Relaxed surfaces of ScAl13As14 (R3)

Miller indices refer to the conventional cell with roughly a = 10.6 Å, c = 19.7 Å. A slab's termination, or an adsorbate's site, needn't be the most stable one. Unless it was free, the lattice is the bulk crystal's, which may come from another functional.

A (41-50) slab (52 Al, 56 As and 4 Sc atoms), relaxed in RPBE with the first 56 atoms held:
112
Lattice="17.886 0 0 7.5333 18.6405 0 0 0 21.2628" pbc="T T F"
As 7.927 10.303 9.502
Al 8.94 0.033 9.6
As 4.218 0.981 9.617
Al 14.567 1.324 9.634
As 9.877 2.351 9.574
Al 2.37 2.689 9.618
As 15.519 3.643 9.587
Al 8.001 4.007 9.63
As 3.285 5.014 9.631
Al 13.647 5.317 9.603
As 8.941 6.334 9.604
Al 19.278 6.649 9.571
As 14.59 7.651 9.603
Al 7.036 7.975 9.581
As 20.248 8.96 9.606
Al 12.738 9.321 9.595
Al 18.376 10.621 9.598
As 13.657 11.656 9.608
Al 6.106 12.001 9.585
As 19.395 12.897 9.598
Al 11.789 13.338 9.591
As 7.067 14.319 9.597
Sc 17.418 14.649 9.603
As 12.747 15.647 9.605
Al 23.048 15.961 9.63
As 18.408 17.099 9.603
Al 10.855 17.281 9.605
As 23.939 18.288 9.71
Al 11.275 2.654 11.623
Al 16.919 3.981 11.633
Al 4.736 5.326 11.647
As 17.811 6.308 11.553
Al 10.374 6.626 11.65
Al 15.99 8.006 11.636
As 11.393 8.902 11.65
Al 3.787 9.344 11.643
As 16.951 10.325 11.649
As 9.408 16.997 11.626
As 15.05 18.289 11.639
Al 17.885 0.012 11.681
As 13.169 1.02 11.683
Al 5.645 1.323 11.655
As 18.825 2.339 11.655
As 6.588 3.656 11.655
As 12.245 4.965 11.657
As 5.655 7.662 11.66
Sc 9.416 10.655 11.655
As 4.745 11.653 11.656
Al 15.046 11.966 11.682
As 10.406 13.105 11.655
Al 20.739 13.286 11.656
Al 8.471 14.68 11.652
As 21.635 15.627 11.668
Al 14.098 15.97 11.685
Al 19.787 17.335 11.67
As 15.937 14.294 11.761
As 16.095 14.34 7.309
As 13.438 1.081 7.389
As 6.795 3.709 7.433
As 12.455 5.052 7.403
As 18.089 6.406 7.362
As 5.836 7.676 7.39
As 11.515 9.027 7.407
As 17.157 10.374 7.406
As 4.951 11.679 7.363
As 10.587 12.994 7.405
As 21.876 15.7 7.419
As 9.663 16.953 7.435
As 15.278 18.385 7.401
As 1.142 2.452 7.454
Sc 0.165 0.034 7.669
Al 14.581 16.115 8.049
Al 6.107 1.446 8.113
Al 11.784 2.785 8.076
Al 17.415 4.157 8.084
Al 5.15 5.42 8.088
Al 10.829 6.768 8.093
Al 16.475 8.112 8.091
Al 4.232 9.421 8.073
Al 9.871 10.734 8.064
Al 15.511 12.085 8.063
Al 21.236 13.393 8.063
Al 8.978 14.715 8.083
Al 20.289 17.47 8.086
Al 9.397 0.116 13.152
Al 15.08 1.44 13.18
Al 2.844 2.74 13.172
Al 8.467 4.111 13.169
Al 14.139 5.426 13.16
Al 7.515 8.086 13.197
Al 13.231 9.39 13.19
Al 18.834 10.812 13.171
Al 6.583 12.104 13.213
Al 12.279 13.468 13.189
Al 17.87 14.777 13.199
Al 23.531 16.095 13.168
Al 11.277 17.405 13.17
Sc 19.459 6.693 13.591
As 10.085 2.381 13.826
As 3.539 4.979 13.816
As 9.164 6.372 13.846
As 20.445 9.111 13.805
As 4.455 1.017 13.852
As 15.762 3.714 13.854
As 14.862 7.676 13.869
As 13.845 11.675 13.871
As 19.513 13.065 13.851
As 7.279 14.38 13.852
As 12.926 15.73 13.9
As 18.559 17.049 13.852
As 24.219 18.353 13.885
As 8.105 10.34 13.957

A (41-50) slab (52 Al, 56 As and 4 Sc atoms), relaxed in RPBE with the first 56 atoms held:
112
Lattice="17.886 0 0 7.5333 18.6405 0 0 0 21.2628" pbc="T T F"
As 13.438 1.081 6.139
As 18.089 6.406 6.112
As 5.836 7.676 6.14
As 4.951 11.679 6.113
As 16.095 14.34 6.059
As 1.142 2.452 6.204
As 6.795 3.709 6.183
As 12.455 5.052 6.153
As 11.515 9.027 6.157
As 17.157 10.374 6.156
As 10.587 12.994 6.155
As 21.876 15.7 6.169
As 9.663 16.953 6.185
As 15.278 18.385 6.151
Sc 0.165 0.034 6.419
Al 11.784 2.785 6.826
Al 17.415 4.157 6.834
Al 5.15 5.42 6.838
Al 10.829 6.768 6.843
Al 16.475 8.112 6.841
Al 4.232 9.421 6.823
Al 9.871 10.734 6.814
Al 15.511 12.085 6.813
Al 21.236 13.393 6.813
Al 8.978 14.715 6.833
Al 14.581 16.115 6.799
Al 20.289 17.47 6.836
Al 6.107 1.446 6.863
As 9.877 2.351 8.324
As 15.519 3.643 8.337
Al 19.278 6.649 8.321
Al 7.036 7.975 8.331
Al 12.738 9.321 8.345
As 7.927 10.303 8.252
Al 18.376 10.621 8.348
Al 6.106 12.001 8.335
As 19.395 12.897 8.348
Al 11.789 13.338 8.341
As 7.067 14.319 8.347
Al 8.94 0.033 8.35
As 4.218 0.981 8.367
Al 14.567 1.324 8.384
Al 2.37 2.689 8.368
Al 8.001 4.007 8.38
As 3.285 5.014 8.381
Al 13.647 5.317 8.353
As 8.941 6.334 8.354
As 14.59 7.651 8.353
As 20.248 8.96 8.356
As 13.657 11.656 8.358
Sc 17.418 14.649 8.353
As 12.747 15.647 8.355
Al 23.048 15.961 8.38
As 18.408 17.099 8.353
Al 10.855 17.281 8.355
As 23.939 18.288 8.46
As 13.156 1.02 10.445
As 18.812 2.332 10.415
As 6.552 3.656 10.412
As 12.223 4.974 10.413
As 17.866 6.311 10.364
As 5.603 7.639 10.4
As 11.365 8.911 10.415
As 16.936 10.313 10.409
As 22.564 11.636 10.388
As 10.381 13.07 10.407
As 21.62 15.627 10.429
As 9.388 16.982 10.4
As 15.049 18.307 10.404
Al 17.85 0.005 10.517
Al 5.603 1.313 10.489
Al 11.239 2.655 10.482
Al 16.9 3.992 10.453
Al 4.64 5.316 10.514
Al 10.316 6.624 10.491
Al 15.98 7.963 10.465
Al 21.59 9.3 10.499
Al 15.016 11.948 10.51
Al 20.678 13.294 10.513
As 15.922 14.294 10.536
Al 8.425 14.66 10.49
Al 14.068 15.981 10.52
Al 19.748 17.325 10.513
Sc 9.338 10.628 10.57
Al 9.368 0.121 11.947
Al 8.407 4.102 11.949
Al 14.1 5.417 11.938
Al 15.049 1.433 11.959
Al 2.8 2.716 11.969
Al 7.413 8.063 11.994
Al 13.196 9.379 11.963
Al 18.781 10.808 11.964
Al 6.473 12.076 11.994
Al 12.237 13.447 11.958
Al 17.824 14.776 11.997
Al 23.494 16.084 11.954
Al 11.241 17.386 11.957
Sc 19.417 6.682 12.456
As 4.41 0.996 12.667
As 10.032 2.385 12.655
As 15.725 3.709 12.65
As 3.486 4.946 12.678
As 9.085 6.364 12.657
As 14.821 7.661 12.671
As 20.387 9.112 12.658
As 13.801 11.66 12.677
As 19.453 13.058 12.684
As 7.209 14.344 12.659
As 12.876 15.706 12.706
As 18.516 17.045 12.674
As 24.176 18.342 12.696
As 7.96 10.308 12.818

A (41-50) slab with H added as an adsorbate (52 Al, 56 As, 1 H and 4 Sc atoms, net moment 1 μB), relaxed in RPBE with the first 56 atoms held:
113
Lattice="17.886 0 0 7.5333 18.6405 0 0 0 21.2628" pbc="T T F"
As 14.862 7.676 6.144
As 8.105 10.34 6.056
As 13.845 11.675 6.142
As 12.926 15.73 6.113
As 24.219 18.353 6.128
As 4.455 1.017 6.161
As 10.085 2.381 6.186
As 15.762 3.714 6.159
As 3.539 4.979 6.197
As 9.164 6.372 6.167
As 20.445 9.111 6.208
As 19.513 13.065 6.162
As 7.279 14.38 6.161
As 18.559 17.049 6.161
Sc 19.459 6.693 6.422
Al 15.08 1.44 6.833
Al 2.844 2.74 6.84
Al 8.467 4.111 6.844
Al 7.515 8.086 6.816
Al 13.231 9.39 6.823
Al 18.834 10.812 6.842
Al 6.583 12.104 6.8
Al 12.279 13.468 6.824
Al 17.87 14.777 6.814
Al 23.531 16.095 6.844
Al 11.277 17.405 6.842
Al 9.397 0.116 6.861
Al 14.139 5.426 6.853
Al 17.885 0.012 8.331
As 13.169 1.02 8.33
Al 15.046 11.966 8.331
As 15.937 14.294 8.252
As 21.635 15.627 8.345
Al 14.098 15.97 8.328
Al 19.787 17.335 8.343
Al 5.645 1.323 8.358
As 18.825 2.339 8.358
Al 11.275 2.654 8.39
As 6.588 3.656 8.358
Al 16.919 3.981 8.38
As 12.245 4.965 8.356
Al 4.736 5.326 8.366
Al 10.374 6.626 8.363
As 5.655 7.662 8.353
Al 15.99 8.006 8.376
As 11.393 8.902 8.363
Al 3.787 9.344 8.37
As 16.951 10.325 8.364
Sc 9.416 10.655 8.358
As 4.745 11.653 8.357
As 10.406 13.105 8.358
Al 20.739 13.286 8.356
Al 8.471 14.68 8.361
As 9.408 16.997 8.387
As 15.05 18.289 8.374
As 17.811 6.308 8.46
Al 23.146 16.001 10.333
As 4.164 0.976 10.42
As 9.851 2.332 10.436
As 15.525 3.657 10.442
As 3.309 5.086 10.393
As 8.922 6.318 10.412
As 14.572 7.66 10.43
As 20.233 8.998 10.419
As 13.633 11.619 10.394
As 19.293 12.945 10.384
As 12.789 15.574 10.4
As 18.347 17.088 10.396
As 23.989 18.327 10.427
Al 14.562 1.334 10.456
Al 2.36 2.815 10.501
Al 7.952 3.99 10.498
Al 13.62 5.322 10.489
Al 19.24 6.683 10.526
Al 6.999 7.949 10.513
Al 12.673 9.297 10.527
As 7.918 10.283 10.538
Al 18.301 10.625 10.508
Al 6.081 11.983 10.512
Al 11.748 13.285 10.521
As 7.095 14.298 10.452
Al 10.914 17.157 10.525
Al 16.369 18.637 10.538
Sc 17.202 14.669 10.647
Sc 0.968 0.216 11.379
Al 11.717 2.822 11.945
Al 10.791 6.765 11.939
Al 14.665 16.097 11.914
Al 20.101 17.692 11.919
Al 6.042 1.415 11.977
Al 17.427 4.163 11.953
Al 5.145 5.411 11.982
Al 16.444 8.115 11.954
Al 4.2 9.371 11.984
Al 9.842 10.718 11.992
Al 15.413 12.067 12.036
Al 21.108 13.146 11.952
Al 9.028 14.721 11.956
As 21.548 15.63 12.284
As 13.409 1.166 12.71
As 1.167 2.512 12.657
As 6.743 3.679 12.67
As 12.41 5.06 12.668
As 18.053 6.418 12.708
As 5.816 7.661 12.706
As 11.457 9.004 12.693
As 17.094 10.369 12.679
As 4.926 11.632 12.742
As 10.557 12.956 12.695
As 9.709 16.92 12.685
As 15.196 18.378 12.726
As 15.935 14.248 12.953
H 22.473 15.84 13.477

A (41-50) slab with H added as an adsorbate (52 Al, 56 As, 1 H and 4 Sc atoms, net moment 1 μB), relaxed in RPBE with the first 56 atoms held:
113
Lattice="17.886 0 0 7.5333 18.6405 0 0 0 21.2628" pbc="T T F"
As 13.438 1.081 6.139
As 18.089 6.406 6.112
As 5.836 7.676 6.14
As 4.951 11.679 6.113
As 16.095 14.34 6.059
As 1.142 2.452 6.204
As 6.795 3.709 6.183
As 12.455 5.052 6.153
As 11.515 9.027 6.157
As 17.157 10.374 6.156
As 10.587 12.994 6.155
As 21.876 15.7 6.169
As 9.663 16.953 6.185
As 15.278 18.385 6.151
Sc 0.165 0.034 6.419
Al 11.784 2.785 6.826
Al 17.415 4.157 6.834
Al 5.15 5.42 6.838
Al 10.829 6.768 6.843
Al 16.475 8.112 6.841
Al 4.232 9.421 6.823
Al 9.871 10.734 6.814
Al 15.511 12.085 6.813
Al 21.236 13.393 6.813
Al 8.978 14.715 6.833
Al 14.581 16.115 6.799
Al 20.289 17.47 6.836
Al 6.107 1.446 6.863
As 9.877 2.351 8.324
As 15.519 3.643 8.337
Al 19.278 6.649 8.321
Al 7.036 7.975 8.331
Al 12.738 9.321 8.345
As 7.927 10.303 8.252
Al 18.376 10.621 8.348
Al 6.106 12.001 8.335
As 19.395 12.897 8.348
Al 11.789 13.338 8.341
As 7.067 14.319 8.347
Al 8.94 0.033 8.35
As 4.218 0.981 8.367
Al 14.567 1.324 8.384
Al 2.37 2.689 8.368
Al 8.001 4.007 8.38
As 3.285 5.014 8.381
Al 13.647 5.317 8.353
As 8.941 6.334 8.354
As 14.59 7.651 8.353
As 20.248 8.96 8.356
As 13.657 11.656 8.358
Sc 17.418 14.649 8.353
As 12.747 15.647 8.355
Al 23.048 15.961 8.38
As 18.408 17.099 8.353
Al 10.855 17.281 8.355
As 23.939 18.288 8.46
Al 16.1 8.002 10.343
As 13.156 1.007 10.435
As 0.946 2.331 10.426
As 6.641 3.575 10.415
Al 16.923 3.981 10.445
As 12.183 4.952 10.378
As 17.887 6.297 10.426
As 5.562 7.635 10.393
As 11.311 8.909 10.38
As 16.964 10.347 10.437
As 22.606 11.758 10.389
As 10.382 13.054 10.406
As 21.616 15.645 10.425
As 9.39 16.979 10.395
As 15.06 18.287 10.404
Al 17.852 0.002 10.517
Al 5.602 1.264 10.498
Al 11.225 2.619 10.476
Al 4.778 5.191 10.516
Al 10.27 6.62 10.523
Al 21.651 9.484 10.503
Al 15.01 11.958 10.505
Al 20.633 13.337 10.526
As 15.907 14.287 10.528
Al 8.423 14.654 10.493
Al 14.061 15.969 10.525
Al 19.721 17.312 10.52
Sc 9.27 10.631 10.595
Sc 20.273 6.893 11.381
Al 9.382 0.114 11.946
Al 15.052 1.391 11.943
Al 14.044 5.147 11.923
Al 18.87 10.84 11.949
Al 17.858 14.797 11.914
Al 23.504 16.082 11.939
Al 2.85 2.744 11.953
Al 8.454 4.097 11.982
Al 7.414 8.094 11.959
Al 13.003 9.588 11.964
Al 6.508 12.107 12.031
Al 12.219 13.498 11.954
Al 11.233 17.395 11.956
As 14.509 7.598 12.305
As 4.414 0.99 12.674
As 10.062 2.373 12.674
As 15.776 3.648 12.684
As 3.584 4.935 12.675
As 9.06 6.377 12.684
As 20.471 9.18 12.666
As 13.81 11.732 12.721
As 19.446 13.091 12.702
As 7.233 14.374 12.68
As 12.872 15.731 12.72
As 18.511 17.048 12.686
As 24.185 18.332 12.7
As 7.924 10.308 12.877
H 15.422 7.776 13.511

A (41-50) slab with H added as an adsorbate (52 Al, 56 As, 1 H and 4 Sc atoms, net moment 1 μB), relaxed in RPBE with the first 56 atoms held:
113
Lattice="17.886 0 0 7.5333 18.6405 0 0 0 21.2628" pbc="T T F"
As 13.438 1.081 6.139
As 18.089 6.406 6.112
As 5.836 7.676 6.14
As 4.951 11.679 6.113
As 16.095 14.34 6.059
As 1.142 2.452 6.204
As 6.795 3.709 6.183
As 12.455 5.052 6.153
As 11.515 9.027 6.157
As 17.157 10.374 6.156
As 10.587 12.994 6.155
As 21.876 15.7 6.169
As 9.663 16.953 6.185
As 15.278 18.385 6.151
Sc 0.165 0.034 6.419
Al 11.784 2.785 6.826
Al 17.415 4.157 6.834
Al 5.15 5.42 6.838
Al 10.829 6.768 6.843
Al 16.475 8.112 6.841
Al 4.232 9.421 6.823
Al 9.871 10.734 6.814
Al 15.511 12.085 6.813
Al 21.236 13.393 6.813
Al 8.978 14.715 6.833
Al 14.581 16.115 6.799
Al 20.289 17.47 6.836
Al 6.107 1.446 6.863
As 9.877 2.351 8.324
As 15.519 3.643 8.337
Al 19.278 6.649 8.321
Al 7.036 7.975 8.331
Al 12.738 9.321 8.345
As 7.927 10.303 8.252
Al 18.376 10.621 8.348
Al 6.106 12.001 8.335
As 19.395 12.897 8.348
Al 11.789 13.338 8.341
As 7.067 14.319 8.347
Al 8.94 0.033 8.35
As 4.218 0.981 8.367
Al 14.567 1.324 8.384
Al 2.37 2.689 8.368
Al 8.001 4.007 8.38
As 3.285 5.014 8.381
Al 13.647 5.317 8.353
As 8.941 6.334 8.354
As 14.59 7.651 8.353
As 20.248 8.96 8.356
As 13.657 11.656 8.358
Sc 17.418 14.649 8.353
As 12.747 15.647 8.355
Al 23.048 15.961 8.38
As 18.408 17.099 8.353
Al 10.855 17.281 8.355
As 23.939 18.288 8.46
As 13.153 1.017 10.438
Al 5.708 1.343 10.368
As 18.788 2.343 10.398
As 6.574 3.685 10.424
As 12.222 4.978 10.405
As 17.851 6.308 10.372
As 5.605 7.651 10.41
As 11.352 8.911 10.406
As 16.958 10.313 10.42
As 22.573 11.654 10.379
As 10.374 13.049 10.399
As 21.624 15.63 10.426
As 9.354 16.956 10.372
As 15.069 18.288 10.429
Al 17.817 0.003 10.543
Al 11.249 2.663 10.475
Al 16.872 4.013 10.456
Al 4.637 5.33 10.536
Al 10.309 6.63 10.495
Al 15.983 7.966 10.472
Al 21.585 9.323 10.528
Al 15.024 11.931 10.509
Al 20.675 13.3 10.514
As 15.917 14.289 10.539
Al 8.398 14.62 10.493
Al 14.07 15.963 10.512
Al 19.754 17.324 10.509
Sc 9.3 10.6 10.591
Al 14.096 5.415 11.936
Al 7.475 8.105 11.924
Al 9.404 0.146 11.951
Al 15.033 1.443 11.961
Al 2.648 2.937 11.998
Al 8.444 4.136 11.955
Sc 19.907 6.838 11.957
Al 13.187 9.34 11.952
Al 18.805 10.84 11.983
Al 6.472 12.074 12.007
Al 12.231 13.363 11.954
Al 17.833 14.801 11.977
Al 23.496 16.083 11.951
Al 11.183 17.104 11.953
As 4.111 0.904 12.307
As 10.049 2.405 12.66
As 15.717 3.703 12.656
As 9.1 6.384 12.673
As 14.819 7.652 12.674
As 13.81 11.618 12.676
As 19.449 13.101 12.685
As 7.206 14.35 12.672
As 12.915 15.62 12.74
As 18.527 17.061 12.675
As 24.157 18.345 12.712
As 3.671 4.913 12.824
As 20.475 9.278 12.754
As 7.944 10.331 12.866
H 5.014 1.107 13.517

A (41-50) slab with H added as an adsorbate (52 Al, 56 As, 1 H and 4 Sc atoms, net moment 1 μB), relaxed in RPBE with the first 56 atoms held:
113
Lattice="17.886 0 0 7.5333 18.6405 0 0 0 21.2628" pbc="T T F"
As 13.438 1.081 6.139
As 18.089 6.406 6.112
As 5.836 7.676 6.14
As 4.951 11.679 6.113
As 16.095 14.34 6.059
As 1.142 2.452 6.204
As 6.795 3.709 6.183
As 12.455 5.052 6.153
As 11.515 9.027 6.157
As 17.157 10.374 6.156
As 10.587 12.994 6.155
As 21.876 15.7 6.169
As 9.663 16.953 6.185
As 15.278 18.385 6.151
Sc 0.165 0.034 6.419
Al 11.784 2.785 6.826
Al 17.415 4.157 6.834
Al 5.15 5.42 6.838
Al 10.829 6.768 6.843
Al 16.475 8.112 6.841
Al 4.232 9.421 6.823
Al 9.871 10.734 6.814
Al 15.511 12.085 6.813
Al 21.236 13.393 6.813
Al 8.978 14.715 6.833
Al 14.581 16.115 6.799
Al 20.289 17.47 6.836
Al 6.107 1.446 6.863
As 9.877 2.351 8.324
As 15.519 3.643 8.337
Al 19.278 6.649 8.321
Al 7.036 7.975 8.331
Al 12.738 9.321 8.345
As 7.927 10.303 8.252
Al 18.376 10.621 8.348
Al 6.106 12.001 8.335
As 19.395 12.897 8.348
Al 11.789 13.338 8.341
As 7.067 14.319 8.347
Al 8.94 0.033 8.35
As 4.218 0.981 8.367
Al 14.567 1.324 8.384
Al 2.37 2.689 8.368
Al 8.001 4.007 8.38
As 3.285 5.014 8.381
Al 13.647 5.317 8.353
As 8.941 6.334 8.354
As 14.59 7.651 8.353
As 20.248 8.96 8.356
As 13.657 11.656 8.358
Sc 17.418 14.649 8.353
As 12.747 15.647 8.355
Al 23.048 15.961 8.38
As 18.408 17.099 8.353
Al 10.855 17.281 8.355
As 23.939 18.288 8.46
As 13.152 1.023 10.44
As 18.803 2.327 10.403
As 6.476 3.736 10.411
As 12.226 4.973 10.409
As 17.885 6.314 10.402
As 5.702 7.682 10.434
As 11.356 8.912 10.406
As 16.925 10.311 10.398
As 22.557 11.618 10.394
As 10.385 13.075 10.404
As 21.622 15.636 10.429
As 9.387 16.975 10.396
As 15.047 18.317 10.399
Al 5.621 1.35 10.479
Al 11.235 2.66 10.482
Al 16.896 4.015 10.468
Al 10.32 6.62 10.489
Al 15.986 7.937 10.483
Al 21.595 9.231 10.504
Al 15.009 11.951 10.512
Al 20.689 13.302 10.508
As 15.92 14.301 10.533
Al 8.422 14.658 10.49
Al 14.066 15.986 10.519
Al 19.745 17.333 10.512
Al 25.379 18.637 10.521
Al 4.456 5.498 10.561
H 3.116 6.899 10.646
Sc 9.343 10.639 10.564
Al 9.362 0.152 11.938
Al 2.82 2.563 11.949
Al 8.373 4.11 11.911
Al 14.095 5.411 11.946
Al 18.735 10.939 11.937
Al 11.255 17.328 11.942
Al 15.041 1.438 11.956
Al 7.506 8.093 12.023
Al 13.188 9.359 11.957
Al 6.477 12.079 11.985
Al 12.243 13.421 11.955
Al 17.809 14.831 11.99
Al 23.496 16.088 11.955
Sc 19.884 6.752 12.124
As 10.013 2.412 12.646
As 4.458 0.912 12.664
As 15.717 3.701 12.657
As 9.121 6.345 12.669
As 14.809 7.657 12.68
As 20.348 9.286 12.69
As 13.801 11.639 12.675
As 19.454 13.14 12.688
As 7.209 14.346 12.658
As 12.89 15.672 12.708
As 18.511 17.084 12.676
As 24.17 18.345 12.697
As 3.53 4.721 12.8
As 8.001 10.352 12.839

A (41-50) slab (52 Al, 56 As and 4 Sc atoms), relaxed in RPBE with the first 56 atoms held:
112
Lattice="17.886 0 0 7.5333 18.6405 0 0 0 21.2628" pbc="T T F"
As 14.862 7.676 6.144
As 8.105 10.34 6.056
As 13.845 11.675 6.142
As 12.926 15.73 6.113
As 24.219 18.353 6.128
As 4.455 1.017 6.161
As 10.085 2.381 6.186
As 15.762 3.714 6.159
As 3.539 4.979 6.197
As 9.164 6.372 6.167
As 20.445 9.111 6.208
As 19.513 13.065 6.162
As 7.279 14.38 6.161
As 18.559 17.049 6.161
Sc 19.459 6.693 6.422
Al 15.08 1.44 6.833
Al 2.844 2.74 6.84
Al 8.467 4.111 6.844
Al 7.515 8.086 6.816
Al 13.231 9.39 6.823
Al 18.834 10.812 6.842
Al 6.583 12.104 6.8
Al 12.279 13.468 6.824
Al 17.87 14.777 6.814
Al 23.531 16.095 6.844
Al 11.277 17.405 6.842
Al 9.397 0.116 6.861
Al 14.139 5.426 6.853
Al 17.885 0.012 8.331
As 13.169 1.02 8.33
Al 15.046 11.966 8.331
As 15.937 14.294 8.252
As 21.635 15.627 8.345
Al 14.098 15.97 8.328
Al 19.787 17.335 8.343
Al 5.645 1.323 8.358
As 18.825 2.339 8.358
Al 11.275 2.654 8.39
As 6.588 3.656 8.358
Al 16.919 3.981 8.38
As 12.245 4.965 8.356
Al 4.736 5.326 8.366
Al 10.374 6.626 8.363
As 5.655 7.662 8.353
Al 15.99 8.006 8.376
As 11.393 8.902 8.363
Al 3.787 9.344 8.37
As 16.951 10.325 8.364
Sc 9.416 10.655 8.358
As 4.745 11.653 8.357
As 10.406 13.105 8.358
Al 20.739 13.286 8.356
Al 8.471 14.68 8.361
As 9.408 16.997 8.387
As 15.05 18.289 8.374
As 17.811 6.308 8.46
As 4.159 0.985 10.417
As 9.856 2.34 10.448
As 15.527 3.646 10.439
As 3.302 5.077 10.393
As 8.922 6.315 10.414
As 14.573 7.652 10.432
As 20.235 8.993 10.422
As 13.621 11.615 10.389
As 19.357 12.92 10.416
As 7.072 14.31 10.428
As 12.752 15.581 10.392
As 18.38 17.074 10.415
As 23.969 18.297 10.396
Al 8.887 0.016 10.507
Al 14.561 1.316 10.468
Al 2.343 2.805 10.505
Al 7.951 3.988 10.499
Al 13.627 5.307 10.49
Al 19.242 6.685 10.525
Al 6.998 7.952 10.515
Al 12.675 9.283 10.527
As 7.922 10.281 10.533
Al 18.32 10.63 10.506
Al 6.08 11.99 10.522
Al 11.736 13.273 10.52
Al 23.041 15.971 10.459
Al 10.883 17.185 10.521
Sc 17.338 14.635 10.572
Sc 0.88 0.207 11.445
Al 20.253 17.452 11.947
Al 6.031 1.431 11.962
Al 11.753 2.755 11.956
Al 17.414 4.171 11.955
Al 5.126 5.43 11.989
Al 10.789 6.733 11.955
Al 16.434 8.118 11.964
Al 4.202 9.429 11.978
Al 9.831 10.7 12.005
Al 15.417 12.067 11.997
Al 21.191 13.409 11.961
Al 8.973 14.708 11.958
Al 14.502 16.084 12.03
As 21.844 15.693 12.641
As 13.394 1.061 12.676
As 1.161 2.526 12.668
As 6.733 3.688 12.668
As 12.414 5.024 12.66
As 18.051 6.426 12.71
As 5.801 7.682 12.698
As 11.459 8.986 12.692
As 17.087 10.383 12.674
As 4.894 11.688 12.709
As 10.542 12.956 12.686
As 9.706 16.904 12.682
As 15.195 18.363 12.678
As 15.972 14.303 12.834

A (12-38) slab (52 Al, 56 As and 4 Sc atoms), relaxed in RPBE with the first 56 atoms held:
112
Lattice="14.2145 0 0 -2.3678 23.4523 0 0 0 21.2685" pbc="T T F"
As 1.127 5.816 9.502
Al 3.555 0.038 9.605
As 3.541 2.537 9.63
As 10.657 2.503 9.611
Al 1.166 3.327 9.6
Al 8.289 3.345 9.64
As 8.315 5.86 9.591
Al 5.957 6.698 9.599
Al 13.011 6.689 9.573
As 5.913 9.213 9.611
As 13.049 9.19 9.628
Al 10.697 10.037 9.603
Al 3.554 10.084 9.594
As 10.782 12.525 9.608
As 3.563 12.586 9.594
Al 1.188 13.403 9.599
Sc 8.29 13.399 9.609
As 1.182 15.915 9.578
As 8.288 16.041 9.603
Al -1.199 16.726 9.625
Al 5.906 16.771 9.619
As 5.925 19.265 9.602
Al 3.572 20.092 9.627
Al 10.634 20.101 9.628
As 3.523 22.594 9.601
As 10.661 22.615 9.616
Al 8.286 23.441 9.572
As -1.247 19.219 9.715
Al 11.845 3.383 11.646
As 11.854 5.885 11.646
As 9.473 9.214 11.63
Al 2.363 16.74 11.624
As 0.024 22.611 11.643
As 7.05 22.567 11.554
Al 4.72 23.441 11.625
As -0.01 2.512 11.662
As 7.125 2.49 11.68
Al 4.774 3.336 11.655
As 4.859 5.824 11.66
Sc 2.366 6.698 11.661
Al 9.479 6.702 11.651
As 2.364 9.34 11.655
Al 7.092 10.025 11.677
Al -0.018 10.071 11.671
As 0.002 12.564 11.654
Al 4.711 13.4 11.68
Al 11.863 13.391 11.679
As 4.738 15.914 11.668
As 11.814 15.893 11.653
Al 9.479 16.79 11.657
As 2.366 19.255 11.663
As 9.464 19.289 11.682
Al -0.002 20.096 11.692
Al 7.089 20.078 11.652
Al -2.334 23.449 11.651
As 7.044 12.518 11.767
As 7.194 12.596 7.314
As 0.141 2.647 7.401
As 7.28 2.631 7.445
As 4.924 5.986 7.413
As 12.004 5.99 7.377
As 2.549 9.336 7.409
As 9.663 9.342 7.411
As 0.235 12.68 7.382
As 4.953 16.025 7.405
As 12.026 16.047 7.416
As 9.679 19.445 7.39
As 7.271 22.748 7.37
As 0.134 22.803 7.445
As 2.593 19.34 7.453
Sc 0.124 20.196 7.668
Al 0.359 0.305 8.075
Al 7.492 0.266 8.109
Al 5.13 3.631 8.107
Al 12.213 3.641 8.09
Al 2.756 6.964 8.064
Al 9.876 6.984 8.073
Al 0.403 10.323 8.101
Al 7.49 10.291 8.073
Al 5.128 13.666 8.054
Al 12.317 13.676 8.083
Al 2.809 17.005 8.074
Al 9.892 17.101 8.091
Al 7.502 20.405 8.081
Al -0.795 17.013 13.146
Al 3.951 0.286 13.177
Al 1.563 3.597 13.197
Al 8.689 3.676 13.185
Al 6.367 6.984 13.188
Al 13.397 6.975 13.208
Al 11.042 10.321 13.169
Al 3.958 10.397 13.184
Al 1.573 13.678 13.177
Al 8.67 13.668 13.207
Al 6.325 17.034 13.18
Al 3.944 20.378 13.172
Al 11.108 20.362 13.185
Sc 10.799 0.089 13.595
As 10.817 2.699 13.818
As 1.356 16.036 13.824
As 3.744 22.74 13.843
As 10.898 22.694 13.823
As 3.742 2.642 13.853
As 8.515 6.026 13.877
As 6.081 9.329 13.869
As 13.196 9.344 13.863
As 3.723 12.737 13.9
As 10.832 12.675 13.862
As 8.475 16.044 13.85
As -0.984 19.35 13.89
As 6.095 19.396 13.861
As 1.254 5.908 13.953
